Relaxed point defects in BiGaTeO6 (P312)

Each is one defect in a periodic cell, named by the atoms that it adds and removes. Nearby atoms may have rearranged, and its site needn't be the most stable one. Unless it was free, the lattice is the bulk crystal's, which may come from another functional.

O in place of one Te atom (Bi8Ga8O49Te7, charge +3, atomic moments summing to 0.9 μB), loosely relaxed in r2SCAN:
72
Lattice="0 0 10.0216 5.1629 8.9424 0 -5.1629 8.9424 0" pbc="T T T"
Bi 0.005 8.95 0.036
Bi -2.583 4.478 0.068
O -0.802 10.741 1.229
O -3.613 11.244 1.257
O -3.144 9.061 1.385
O -0.672 13.546 1.433
O -0.537 4.398 1.529
O 1.653 6.117 1.491
O -3.489 6.211 1.488
O -0.871 7.254 1.509
O 1.848 8.985 1.464
O 4.076 10.592 1.485
O 1.532 11.767 1.53
O -0.893 16.306 1.493
O -2.836 10.317 1.836
Te 0.055 14.967 2.51
Te 0.061 5.92 2.55
Ga 2.604 7.482 2.556
Te 2.48 10.451 2.554
Ga -0.203 11.971 2.626
Ga -0.034 2.852 2.692
Ga -2.428 7.526 2.713
O 0.841 4.471 3.636
O -1.525 6.002 3.621
O -4.187 7.361 3.613
O 3.189 9.007 3.631
O 3.383 11.761 3.637
O 0.68 13.506 3.588
O 0.949 7.282 3.676
O 0.853 10.512 3.678
O -1.563 15.085 3.656
O 0.826 1.628 3.817
O -1.708 8.898 3.824
O -1.724 11.955 3.771
Bi 0.001 0.079 4.951
Bi -0.034 8.9 4.981
Bi -2.498 13.417 4.968
Bi 2.531 13.432 4.994
O 1.673 5.981 6.338
O 1.792 8.971 6.339
O -3.43 11.839 6.341
O -0.677 4.489 6.397
O -0.87 7.291 6.357
O -3.31 8.98 6.372
O -0.913 10.476 6.361
O 4.132 10.568 6.4
O 1.625 11.76 6.425
O -0.715 13.475 6.406
O -0.938 16.226 6.444
O 1.574 15.099 6.451
Ga 2.566 7.428 7.414
Te -2.581 10.433 7.403
Ga -0.017 2.993 7.476
Te -0.003 5.922 7.462
Ga -2.606 7.473 7.522
Te 2.541 10.457 7.478
Ga 0.006 11.92 7.49
Te 0.003 14.933 7.522
O -4.189 10.592 8.448
O -1.592 6.113 8.531
O 0.956 7.241 8.453
O -1.929 9.006 8.519
O 3.202 8.955 8.495
O -1.658 11.754 8.464
O 0.682 4.508 8.564
O 0.967 10.555 8.576
O 3.486 11.725 8.579
O 0.673 13.454 8.567
O -1.625 15.018 8.597
O 0.875 16.247 8.621
Bi 5.027 9.027 9.947
Bi -2.498 13.449 9.952

O in place of one Te atom (Bi8Ga8O49Te7, charge +1, atomic moments summing to 0.8 μB), loosely relaxed in r2SCAN:
72
Lattice="0 0 10.0216 5.1629 8.9424 0 -5.1629 8.9424 0" pbc="T T T"
Bi -2.571 4.479 0.041
Bi 0.004 8.926 0.007
O -0.781 10.773 1.196
O -3.127 9.073 1.344
O -3.637 11.257 1.276
O -0.57 4.4 1.443
O 1.645 6.1 1.41
O 1.856 8.979 1.447
O -0.638 13.56 1.4
O -0.904 16.31 1.433
O -3.494 6.251 1.466
O -0.877 7.246 1.468
O 4.087 10.585 1.469
O 1.571 11.778 1.472
O -2.877 10.31 1.87
Te 0.056 5.893 2.493
Ga 2.587 7.466 2.523
Te 2.485 10.455 2.53
Te 0.047 14.995 2.486
Ga -0.147 11.986 2.584
Ga -0.022 2.854 2.666
Ga -2.444 7.519 2.666
O 0.785 4.43 3.546
O -1.539 5.995 3.575
O 0.95 7.203 3.602
O -4.212 7.399 3.579
O 3.188 9.007 3.612
O 0.889 10.575 3.612
O 3.4 11.77 3.604
O 0.703 13.54 3.56
O -1.543 15.113 3.58
O -1.67 11.9 3.687
O 0.814 1.599 3.793
O -1.799 8.887 3.778
Bi -2.506 13.372 4.94
Bi -0.002 0.083 4.962
Bi -0.069 8.915 4.957
Bi 2.546 13.43 5.005
O -0.686 4.508 6.43
O 1.594 6.08 6.423
O -0.934 7.281 6.432
O -3.327 8.98 6.421
O 1.899 8.981 6.433
O -0.963 10.522 6.41
O 4.17 10.573 6.439
O 1.652 11.744 6.449
O -3.475 11.797 6.398
O -0.654 13.45 6.45
O 1.582 15.079 6.46
O -0.943 16.198 6.477
Ga 0.004 3.01 7.489
Te -0.014 5.953 7.498
Ga 2.559 7.437 7.473
Ga -2.607 7.461 7.527
Te -2.595 10.441 7.455
Te 2.569 10.439 7.511
Ga 0.006 11.91 7.509
Te 0.01 14.903 7.537
O -4.19 10.603 8.52
O -1.664 11.757 8.516
O 0.687 4.523 8.585
O -1.601 6.104 8.591
O 0.928 7.27 8.553
O -1.944 8.997 8.555
O 3.235 8.963 8.586
O 0.983 10.558 8.598
O 3.501 11.739 8.596
O 0.688 13.446 8.607
O -1.624 14.999 8.621
O 0.882 16.225 8.631
Bi 5.052 9.015 9.957
Bi -2.512 13.434 9.97

O in place of one Te atom (Bi8Ga8O49Te7, charge -1, atomic moments summing to 0.9 μB), loosely relaxed in r2SCAN:
72
Lattice="0 0 10.0216 5.1629 8.9424 0 -5.1629 8.9424 0" pbc="T T T"
Bi -2.563 4.49 0.037
Bi -0.037 8.981 0.03
O -0.863 10.754 1.215
O -3.63 11.289 1.278
O -0.542 4.383 1.405
O 1.645 6.104 1.378
O -3.511 6.253 1.408
O -0.89 7.219 1.434
O 4.254 7.378 1.428
O 1.839 8.988 1.413
O -3.118 9.097 1.359
O 4.085 10.583 1.427
O 1.589 11.795 1.403
O -0.643 13.558 1.386
O -2.886 10.335 1.923
Te 0.058 5.881 2.464
Ga 2.577 7.475 2.502
Te 2.479 10.471 2.484
Ga -0.153 11.967 2.538
Te 0.053 14.994 2.468
Ga -0.003 2.843 2.636
Ga -2.454 7.522 2.653
O 0.796 4.429 3.516
O -1.549 5.939 3.524
O -4.196 7.347 3.549
O 0.895 10.623 3.54
O 0.72 13.528 3.517
O 0.944 7.179 3.564
O 3.149 9.03 3.565
O 3.398 11.791 3.558
O -1.545 15.11 3.555
O 0.787 1.604 3.743
O -1.63 11.92 3.7
O -1.8 8.816 3.756
Bi -0.01 0.099 4.931
Bi -0.1 8.91 4.906
Bi -2.499 13.37 4.938
Bi 2.539 13.422 4.997
O -0.685 4.53 6.437
O 1.576 6.115 6.443
O -3.3 8.999 6.45
O -0.982 10.547 6.442
O -3.462 11.815 6.421
O -0.974 1.696 6.465
O -0.971 7.276 6.452
O 2.013 8.977 6.496
O 1.673 11.733 6.472
O -0.648 13.417 6.468
O 1.564 15.058 6.478
O -0.971 16.135 6.554
Ga 0.008 3.031 7.493
Te -0.022 5.986 7.51
Ga 2.566 7.445 7.531
Ga -2.623 7.47 7.526
Te -2.588 10.444 7.478
Te 2.61 10.431 7.54
Ga 0.016 11.877 7.51
Te -0.009 14.872 7.567
O -4.184 10.631 8.54
O 0.677 4.543 8.588
O -1.608 6.117 8.606
O 0.914 7.297 8.582
O -1.961 8.998 8.602
O 1 10.549 8.609
O -1.648 11.744 8.56
O 3.51 11.754 8.631
O 0.693 13.417 8.623
O 0.885 16.196 8.647
O 3.276 8.981 8.676
O -1.636 14.949 8.687
Bi 5.089 9.014 9.98
Bi -2.526 13.382 9.996

O in place of one Te atom (Bi8Ga8O49Te7, charge -3, atomic moments summing to 0.9 μB), loosely relaxed in r2SCAN:
72
Lattice="0 0 10.0216 5.1629 8.9424 0 -5.1629 8.9424 0" pbc="T T T"
Bi 0.108 8.977 0.034
Bi 0.025 17.761 0.078
Bi 2.453 4.462 0.161
O -0.698 10.514 1.17
O -3.474 8.784 1.254
O -1.028 7.414 1.45
O 2.107 9.008 1.411
O 1.806 11.754 1.401
O -0.718 13.316 1.447
O 1.521 14.863 1.442
O -0.964 16.067 1.438
O -0.81 1.681 1.535
O -0.767 4.641 1.514
O 1.465 6.259 1.451
O 1.686 3.195 1.575
Ga -2.795 7.506 2.345
Ga 0.037 11.744 2.328
Te -0.113 6.126 2.532
Te 2.717 10.455 2.509
Te -0.085 14.764 2.55
Ga 0.152 3.052 2.569
Ga 2.601 7.456 2.561
O -2.186 10.247 2.949
O 3.443 5.964 3.546
O 1.086 10.508 3.518
O -1.709 6.298 3.588
O 0.872 7.449 3.576
O 3.38 8.998 3.595
O 3.487 11.81 3.603
O 0.577 13.277 3.587
O 0.843 16.086 3.566
O 0.497 4.745 3.7
O -2.199 9.044 3.675
O -1.424 11.181 3.679
O 0.915 2.212 4.105
Bi 2.278 4.051 4.854
Bi -4.969 9.23 4.924
Bi 0.015 9.031 5.029
Bi 2.54 13.451 4.951
O 1.608 5.895 6.302
O 1.846 8.958 6.276
O -0.863 16.285 6.34
O -0.72 4.426 6.414
O -3.524 6.156 6.386
O -0.873 7.249 6.367
O 4.181 10.532 6.422
O 1.667 11.731 6.369
O -0.624 13.475 6.396
O -3.187 9.044 6.497
O -1.019 10.669 6.486
O -3.521 11.761 6.628
Ga 2.612 7.364 7.348
Te 0.03 5.884 7.429
Te 2.53 10.386 7.445
Te 0.012 14.958 7.43
Ga -2.522 7.466 7.496
Ga -0.015 12.013 7.517
Ga -0.047 2.908 7.6
Te -2.537 10.451 7.656
O 0.999 7.153 8.415
O 3.091 8.922 8.45
O -1.561 6.11 8.518
O -4.165 7.27 8.55
O 0.94 10.597 8.501
O 0.736 13.501 8.54
O -1.528 15.108 8.497
O 0.549 4.451 8.616
O -1.802 8.968 8.607
O 3.454 11.653 8.571
O -4.163 10.522 8.679
O -1.647 11.78 8.676
Bi -2.565 4.5 10.004

O in place of one Te atom (Bi8Ga8O49Te7, charge -5, atomic moments summing to 0.9 μB), loosely relaxed in r2SCAN:
72
Lattice="0 0 10.0216 5.1629 8.9424 0 -5.1629 8.9424 0" pbc="T T T"
Bi 2.537 13.364 0.029
Bi 0.089 9.04 0.101
Bi 0.015 17.762 0.129
O -0.768 10.432 1.34
O -0.451 13.286 1.265
O -0.983 15.977 1.326
O 1.496 3.018 1.421
O -0.773 4.561 1.437
O 1.474 6.154 1.367
O -3.557 8.863 1.414
O 2.107 8.915 1.358
O 1.807 11.645 1.418
O 1.607 14.985 1.402
O -0.835 1.661 1.53
O -1.028 7.401 1.461
O -2.638 12.377 2.207
Te -0.006 14.722 2.438
Te -0.102 6.063 2.482
Ga 2.592 7.352 2.547
Ga -2.734 7.614 2.479
Te 2.698 10.33 2.508
Ga -0.029 11.683 2.452
Ga -0.045 3.03 2.679
O -1.672 14.747 3.403
O -1.697 6.139 3.535
O 0.855 7.374 3.491
O 3.441 8.874 3.501
O 1.119 10.408 3.511
O 0.734 13.314 3.511
O 0.783 16.024 3.546
O 0.51 4.655 3.595
O 3.445 11.716 3.632
O 0.979 2.165 4.01
O -2.461 8.738 4
O -1.136 11.365 4.009
Bi -2.694 12.73 4.676
Bi -4.571 9.11 4.77
Bi -0.493 9.3 4.774
Bi 2.562 13.44 4.953
O 1.577 6.04 6.326
O 1.823 9.035 6.308
O -0.685 4.465 6.45
O -3.54 6.136 6.396
O 4.208 10.581 6.438
O 1.668 11.776 6.398
O -0.648 13.423 6.403
O -0.893 16.226 6.366
O -0.963 7.27 6.463
O -3.241 9.004 6.649
O -1.046 10.567 6.627
O -3.488 11.677 6.626
Ga 2.531 7.472 7.271
Te 0.042 5.954 7.44
Te 2.574 10.383 7.421
Te -0.008 14.923 7.401
Ga 0.021 11.967 7.507
Ga -0.042 2.941 7.568
Ga -2.533 7.411 7.597
Te -2.593 10.431 7.764
O 0.997 7.175 8.509
O 3.148 8.927 8.467
O 0.997 10.646 8.548
O 0.663 13.497 8.543
O -1.604 15.062 8.486
O 0.699 4.483 8.577
O -1.552 6.042 8.597
O 3.477 11.69 8.587
O 0.94 16.153 8.578
O -1.643 11.803 8.715
O -1.906 8.961 8.759
O -4.189 10.588 8.782
Bi 2.648 4.691 9.895

O in place of one Te atom (Bi8Ga8O49Te7, charge -7, atomic moments summing to 0.9 μB), loosely relaxed in r2SCAN:
72
Lattice="0 0 10.0216 5.1629 8.9424 0 -5.1629 8.9424 0" pbc="T T T"
Bi -2.715 4.726 0.136
Bi -0.311 9.17 0.093
Bi 0.147 0.398 0.247
Bi -2.445 12.939 0.159
O -2.867 8.935 0.531
O -0.859 11.127 0.798
O 1.264 2.573 0.866
O -0.856 4.563 1.277
O -0.426 13.717 1.295
O 1.576 5.993 1.403
O 1.736 8.956 1.374
O 4.241 7.422 1.522
O 1.745 11.991 1.46
O -3.509 6.348 1.625
O -0.916 7.266 1.611
O -2.717 9.203 1.965
Ga -0.11 12.014 2.282
O -0.134 0.998 2.43
Te -0.031 5.777 2.434
Ga 2.458 7.433 2.432
Ga -3.498 10.937 2.55
Te 2.534 10.453 2.559
Te -0.011 15.053 2.585
Ga -2.447 7.496 2.876
O -1.931 12.096 2.945
O 0.736 10.611 3.33
O 0.67 4.372 3.472
O 3.497 6.103 3.538
O -1.596 5.856 3.615
O 0.863 7.078 3.591
O 0.608 13.506 3.587
O 2.816 8.897 3.704
O 0.881 16.289 3.761
O 3.264 11.559 3.946
O -1.797 8.652 4.129
O -3.758 10.893 4.342
Bi -0.088 0.421 4.724
Bi -2.714 13.119 4.727
Bi 0.081 8.799 4.902
Bi 2.528 13.339 5.031
O -1.099 10.735 6.202
O -0.918 7.262 6.416
O -3.433 9.003 6.376
O -0.633 13.517 6.377
O -0.755 4.556 6.543
O 1.57 6.134 6.467
O 4.233 7.352 6.499
O 1.643 11.721 6.526
O 1.583 15.07 6.472
O 1.558 3.002 6.569
O 1.984 9.004 6.573
O 4.128 10.702 6.578
Te -2.663 10.472 7.295
Ga -0.054 11.974 7.43
Ga -2.627 7.489 7.45
Te -0.052 14.96 7.521
Te 0.029 6.026 7.569
Ga 2.602 7.463 7.603
Ga -0.072 3.07 7.661
Te 2.562 10.427 7.661
O -1.819 9.068 8.276
O -1.721 11.736 8.408
O -4.189 10.55 8.476
O -1.588 6.235 8.608
O 0.908 7.348 8.615
O 0.877 10.574 8.599
O 0.591 13.449 8.556
O -1.62 15.025 8.61
O 0.938 16.216 8.631
O 0.638 4.562 8.675
O 3.256 9.03 8.737
O 3.438 11.77 8.776

Ga in place of one O atom (Bi8Ga9O47Te8, charge +1), loosely relaxed in r2SCAN:
72
Lattice="0 0 10.0216 5.1629 8.9424 0 -5.1629 8.9424 0" pbc="T T T"
Bi 2.533 4.499 0.018
Bi 0.208 9.049 0.038
Ga -2.861 7.815 0.149
O -0.813 10.569 1.316
O 1.664 2.978 1.423
O 1.547 6.217 1.387
O 2.044 9.041 1.394
O 1.728 11.782 1.436
O -0.649 13.466 1.378
O -0.922 16.227 1.43
O -0.946 1.714 1.456
O -0.678 4.536 1.466
O -3.5 6.082 1.508
O -1.073 7.282 1.5
Te -2.601 10.376 2.388
Ga 0 11.918 2.447
Ga 0.069 3.043 2.546
Te 0.015 5.978 2.519
Ga 2.585 7.478 2.527
Te 2.629 10.487 2.544
Te -0.025 14.892 2.492
Ga -2.539 7.313 2.889
O 0.892 7.359 3.542
O -1.629 11.634 3.491
O -1.632 15.027 3.547
O 0.97 1.723 3.638
O -1.608 2.82 3.622
O 0.744 4.576 3.591
O 3.267 9.006 3.589
O 1.025 10.617 3.566
O 0.631 13.451 3.576
O 0.861 16.239 3.579
O -1.52 5.988 3.714
O -1.92 8.88 3.715
Bi 0.014 0.13 4.986
Bi -0.039 8.999 4.983
Bi -2.541 13.316 4.974
Bi 2.547 13.321 5.048
O 1.597 6.008 6.409
O -0.879 7.264 6.379
O -3.247 9.013 6.422
O 1.914 8.954 6.421
O 4.139 10.613 6.429
O -0.664 13.448 6.448
O 1.589 15.041 6.369
O -0.887 16.231 6.428
O -0.75 4.502 6.491
O -1.018 10.608 6.472
O 1.608 11.71 6.459
O -3.533 11.754 6.479
Ga -2.557 7.446 7.306
Ga 2.591 7.386 7.432
Ga -0.024 2.984 7.535
Te 0.004 5.959 7.509
Te -2.606 10.443 7.542
Te 2.549 10.403 7.482
Te 0.017 14.908 7.495
Ga -0.044 11.941 7.556
O 0.967 7.233 8.538
O 0.584 4.502 8.634
O -1.628 6.198 8.587
O -4.157 7.275 8.559
O -1.885 8.942 8.577
O 3.178 8.944 8.573
O -4.217 10.548 8.597
O 0.981 10.592 8.611
O 3.497 11.648 8.63
O -1.695 11.737 8.635
O 0.704 13.456 8.582
O -1.546 15.085 8.582
Bi 4.886 9.062 10.006
Bi 2.632 13.293 10.001

Ga in place of one O atom (Bi8Ga9O47Te8, charge +3), loosely relaxed in r2SCAN:
72
Lattice="0 0 10.0216 5.1629 8.9424 0 -5.1629 8.9424 0" pbc="T T T"
Bi 2.537 4.514 0.032
Bi 4.918 9.061 0.003
Bi 0.212 9.15 0.073
O -0.573 13.542 1.342
O 1.638 2.954 1.41
O -0.735 4.542 1.419
O 1.488 6.219 1.365
O -3.525 6.501 1.373
O 4.16 7.348 1.444
O -1.152 7.381 1.362
O -0.847 10.639 1.352
O 4.145 10.638 1.43
O 1.673 11.71 1.447
O 1.973 9.034 1.469
Te -2.618 10.378 2.357
Ga 0.039 3.037 2.518
Te -0.044 5.975 2.468
Ga 2.519 7.467 2.549
Ga -0.025 11.979 2.483
Te -0.056 14.986 2.474
Te 2.598 10.462 2.6
Ga -2.575 7.426 2.906
O 3.506 6.078 3.537
O 0.796 7.364 3.496
O -1.68 11.681 3.476
O 0.732 13.552 3.481
O 0.959 1.717 3.599
O -1.617 2.822 3.612
O 0.676 4.587 3.561
O -1.591 6.035 3.617
O 0.999 10.673 3.62
O 0.834 16.28 3.604
O -1.906 8.95 3.725
O 3.228 8.992 3.651
Bi -0.008 0.162 4.997
Bi -0.026 9.011 5.001
Bi -2.596 13.331 4.976
Bi 2.556 13.329 5.04
O 1.62 6.073 6.422
O -0.891 7.281 6.432
O 1.562 15.023 6.393
O -0.719 4.545 6.507
O -3.251 9.013 6.509
O 1.936 8.968 6.5
O 4.158 10.655 6.453
O -3.48 11.729 6.53
O 1.611 11.724 6.461
O -0.698 13.446 6.468
O -0.844 16.282 6.523
O -0.99 10.473 6.636
Ga -2.588 7.424 7.249
Ga 0.022 3.027 7.531
Te 0.051 5.99 7.524
Ga 2.611 7.413 7.501
Te 2.572 10.439 7.492
Te 0.006 14.894 7.533
Ga -0.06 11.934 7.557
Te -2.621 10.416 7.651
O 0.915 1.63 8.649
O 0.633 4.531 8.635
O -1.654 6.154 8.625
O 0.956 7.269 8.582
O 3.536 11.694 8.635
O 0.685 13.435 8.588
O -1.539 15.097 8.632
O -4.085 7.236 8.667
O 3.231 9.008 8.661
O 1.061 10.696 8.677
O -1.681 11.699 8.713
O -2.02 8.849 8.845
Ga -2.5 7.261 9.939
Bi 2.544 13.094 10

Ga in place of one O atom (Bi8Ga9O47Te8, charge +5), loosely relaxed in r2SCAN:
72
Lattice="0 0 10.0216 5.1629 8.9424 0 -5.1629 8.9424 0" pbc="T T T"
Bi 0.177 9.159 0.053
O 1.521 6.144 1.329
O -3.538 6.547 1.317
O -1.129 7.364 1.304
O -0.74 4.491 1.368
O 4.156 7.338 1.413
O 1.926 8.973 1.45
O 4.111 10.583 1.416
O -3.52 11.625 1.412
O 1.61 11.616 1.416
O -0.564 13.528 1.379
O -1.018 10.676 1.542
Te -0.021 5.918 2.423
Ga -0.032 2.976 2.476
Ga 2.514 7.417 2.506
Te -0.043 15.013 2.466
Te 2.562 10.396 2.589
Ga 0.073 12.05 2.553
Te -2.506 10.692 2.714
Ga -2.565 7.39 2.814
O 0.845 13.609 3.446
O 0.679 4.495 3.483
O 0.824 7.278 3.485
O -1.99 9.037 3.476
O -1.563 6.055 3.581
O 3.178 8.938 3.647
O -4.179 10.584 3.598
O 0.981 10.646 3.639
O 3.52 11.711 3.583
O -1.612 15.048 3.559
O 0.863 16.318 3.567
O -1.558 11.908 3.745
Bi -2.54 4.403 5.03
Bi 2.51 4.602 5.118
Bi 0.115 8.958 5.085
Bi 5.062 8.968 5.061
O -0.988 1.718 6.442
O -3.268 9.022 6.444
O 1.618 11.753 6.432
O 1.517 15.015 6.356
O -0.649 4.576 6.505
O 1.583 6.218 6.505
O -0.908 7.297 6.464
O 1.938 8.997 6.489
O -3.432 11.766 6.52
O -0.75 13.452 6.475
O -0.962 10.427 6.605
O -0.897 16.273 6.561
Ga -2.637 7.426 7.2
Ga 0.062 3.053 7.521
Te 2.593 10.496 7.479
Ga -0.056 11.915 7.515
Te -0.005 14.875 7.542
Te 0.011 6.024 7.59
Ga 2.585 7.466 7.607
Te -2.612 10.404 7.61
O 0.928 1.636 8.615
O -1.604 2.792 8.62
O 0.694 4.575 8.642
O -1.694 6.092 8.614
O -4.113 7.229 8.627
O 0.653 13.417 8.582
O 0.883 7.365 8.662
O 3.232 9.037 8.653
O 1.082 10.696 8.65
O -1.638 11.641 8.701
O -1.574 15.071 8.662
O -2.043 8.816 8.804
Ga -2.49 7.236 9.889
Bi 4.929 9.062 9.995
Bi 2.505 13.057 10.007
Bi -2.551 13.437 10.004

Ga in place of one O atom (Bi8Ga9O47Te8, charge -1), loosely relaxed in r2SCAN:
72
Lattice="0 0 10.0216 5.1629 8.9424 0 -5.1629 8.9424 0" pbc="T T T"
Bi -2.428 4.424 0.024
Bi 4.772 9.03 0.049
Bi 2.523 4.579 0.054
Bi 0.186 8.971 0.085
Ga -3.08 8.152 0.163
O -1.602 7.704 1.131
O -0.703 10.571 1.293
O -0.615 4.461 1.374
O -0.675 13.455 1.4
O -0.861 1.697 1.52
O 1.749 3.03 1.459
O 1.733 6.221 1.467
O 2.067 9.062 1.484
O 1.819 11.812 1.461
O 1.598 15.028 1.469
O -0.928 16.232 1.488
Te -2.544 10.363 2.38
Ga 0.065 11.913 2.421
Ga 0.125 3.081 2.53
Te 0.066 6.051 2.532
Te -0.015 14.887 2.501
Ga 2.645 7.506 2.647
Te 2.697 10.514 2.584
Ga -2.529 7.279 2.829
O -1.546 11.586 3.488
O -1.536 2.856 3.627
O 0.745 4.616 3.593
O 3.39 9.052 3.624
O 1.098 10.646 3.594
O -4.116 10.702 3.629
O 0.655 13.44 3.558
O -1.573 15.005 3.62
O 0.862 16.263 3.552
O -1.923 8.841 3.673
O -1.716 5.956 3.815
O 1.095 7.402 3.768
Bi 0.003 8.981 4.955
Bi -5.075 9.077 4.993
Bi -2.532 13.282 4.977
Bi 2.522 13.347 5.016
O 1.862 8.913 6.332
O 1.589 15.046 6.344
O -0.708 4.459 6.399
O 1.645 5.942 6.371
O -0.83 7.265 6.377
O 4.066 10.566 6.415
O -0.689 13.454 6.438
O -0.861 16.242 6.409
O 1.576 2.744 6.457
O -3.198 8.969 6.469
O -1.068 10.607 6.536
O 1.497 11.645 6.46
Ga -2.514 7.397 7.332
Ga 2.586 7.371 7.372
Ga -0.091 2.925 7.51
Te 0.029 5.888 7.451
Te 2.447 10.37 7.458
Te 0.032 14.905 7.49
Te -2.644 10.439 7.581
Ga -0.095 11.938 7.601
O -1.587 6.095 8.485
O 0.984 7.129 8.504
O 3.016 8.905 8.495
O 0.879 1.564 8.582
O 0.575 4.428 8.581
O -4.106 7.236 8.554
O 0.894 10.552 8.628
O 3.423 11.63 8.6
O 0.677 13.448 8.567
O -1.527 15.116 8.564
O -1.94 8.948 8.686
O -1.763 11.75 8.667

Ga in place of one O atom (Bi8Ga9O47Te8, charge -3), loosely relaxed in r2SCAN:
72
Lattice="0 0 10.0216 5.1629 8.9424 0 -5.1629 8.9424 0" pbc="T T T"
Bi -2.407 4.486 0.005
Bi 2.534 4.607 -0.001
Bi 4.658 9.172 0.047
Bi 0.208 8.819 0.061
Ga -3.228 8.013 0.162
O -2.994 6.411 1.1
O 1.644 2.984 1.34
O -0.751 10.459 1.256
O -0.879 13.279 1.392
O -0.972 1.881 1.51
O -0.573 4.679 1.525
O 1.62 6.338 1.539
O 4.124 7.339 1.459
O 2.075 9.115 1.536
O 1.735 11.861 1.589
O -0.761 7.476 1.708
Te -2.624 10.327 2.237
Ga -0.021 11.832 2.429
Te -0.072 14.817 2.466
Ga 0.105 3.133 2.558
Te 0.135 6.083 2.663
Ga 2.652 7.564 2.684
Te 2.649 10.535 2.656
Ga -2.493 7.307 2.793
O -1.669 11.519 3.405
O 0.98 1.706 3.509
O 0.845 4.585 3.638
O -4.179 7.367 3.645
O -1.993 8.91 3.622
O 1.016 10.54 3.648
O -1.61 15.016 3.625
O -1.606 2.913 3.693
O -1.49 6.027 3.719
O 3.411 9.087 3.67
O 0.998 7.378 3.789
O 0.418 13.196 3.776
Bi -4.863 9.013 4.996
Bi -0.215 9.118 5.04
Bi -2.37 13.156 4.994
Bi 2.36 13.35 5.004
O -0.697 4.368 6.301
O 1.732 8.916 6.337
O -1.066 10.964 6.277
O 1.521 2.649 6.418
O 1.699 5.866 6.364
O -3.545 6.176 6.391
O -0.786 7.184 6.419
O -2.966 8.887 6.381
O 3.976 10.496 6.367
O 1.553 11.76 6.405
O -0.581 13.599 6.415
O -0.877 16.323 6.415
Ga -0.163 2.822 7.448
Te 0.056 5.746 7.393
Ga -2.411 7.397 7.445
Ga 2.539 7.36 7.353
Te 2.396 10.368 7.418
Te 0.051 15.022 7.498
Te -2.601 10.496 7.623
Ga -0.073 12.076 7.559
O -1.602 5.845 8.398
O 0.684 1.511 8.546
O 0.549 4.3 8.531
O 0.972 6.984 8.51
O -4.144 7.374 8.521
O 2.902 8.894 8.505
O 0.777 10.56 8.47
O 3.325 11.612 8.551
O -1.713 12.187 8.561
O 0.776 13.574 8.576
O -1.501 15.177 8.571
O -1.763 8.354 9.087

Ga in place of one O atom (Bi8Ga9O47Te8, charge +2, atomic moments summing to 0.8 μB), loosely relaxed in r2SCAN:
72
Lattice="0 0 10.0216 5.1629 8.9424 0 -5.1629 8.9424 0" pbc="T T T"
Bi 2.537 4.495 0.036
Ga -2.63 7.458 0.008
Bi 4.984 9.065 0.001
Bi 0.186 9.127 0.065
O -0.852 10.636 1.343
O 1.632 2.947 1.426
O -3.509 6.24 1.441
O 1.52 6.196 1.385
O -1.125 7.314 1.449
O 4.209 7.331 1.428
O 1.97 9.04 1.434
O 4.16 10.644 1.446
O 1.681 11.75 1.446
O -0.626 13.507 1.372
O -0.713 4.527 1.462
Te -2.618 10.367 2.381
Ga 0.038 3.027 2.547
Te -0.015 5.968 2.502
Ga 2.548 7.472 2.52
Ga -0.033 11.962 2.49
Te -0.036 14.951 2.475
Te 2.596 10.472 2.572
Ga -2.542 7.369 2.913
O 0.851 7.344 3.527
O -1.683 11.668 3.496
O 0.675 13.514 3.537
O -1.635 15.046 3.538
O 0.949 1.702 3.625
O 0.701 4.57 3.589
O 3.221 8.996 3.613
O 0.994 10.651 3.598
O 3.531 11.76 3.623
O 0.861 16.273 3.581
O -1.553 6.009 3.687
O -1.885 8.917 3.723
Bi -0.026 0.142 4.992
Bi -0.015 9.001 4.994
Bi -2.57 13.357 4.984
Bi 2.542 13.331 5.057
O -0.899 7.29 6.434
O -3.273 9.046 6.432
O 4.158 10.655 6.448
O 1.577 15.049 6.396
O 1.58 6.056 6.45
O 1.942 8.958 6.483
O -1.005 10.569 6.514
O 1.623 11.71 6.476
O -3.512 11.787 6.5
O -0.664 13.448 6.451
O -0.88 16.243 6.483
O -0.777 4.56 6.556
Ga -2.595 7.479 7.267
Ga -0.003 3.035 7.545
Ga 2.601 7.398 7.498
Te 2.581 10.416 7.504
Ga -0.039 11.938 7.549
Te 0.006 14.898 7.522
Te 0.007 6.009 7.561
Te -2.611 10.456 7.567
O 0.942 1.65 8.611
O -4.15 7.273 8.618
O 0.957 7.28 8.596
O -1.957 8.93 8.636
O 3.251 8.98 8.632
O 3.52 11.674 8.648
O 0.702 13.446 8.589
O -1.551 15.071 8.615
O 0.58 4.544 8.67
O -1.678 6.256 8.681
O 1.029 10.638 8.653
O -1.675 11.727 8.655
Bi 2.589 13.177 10.019
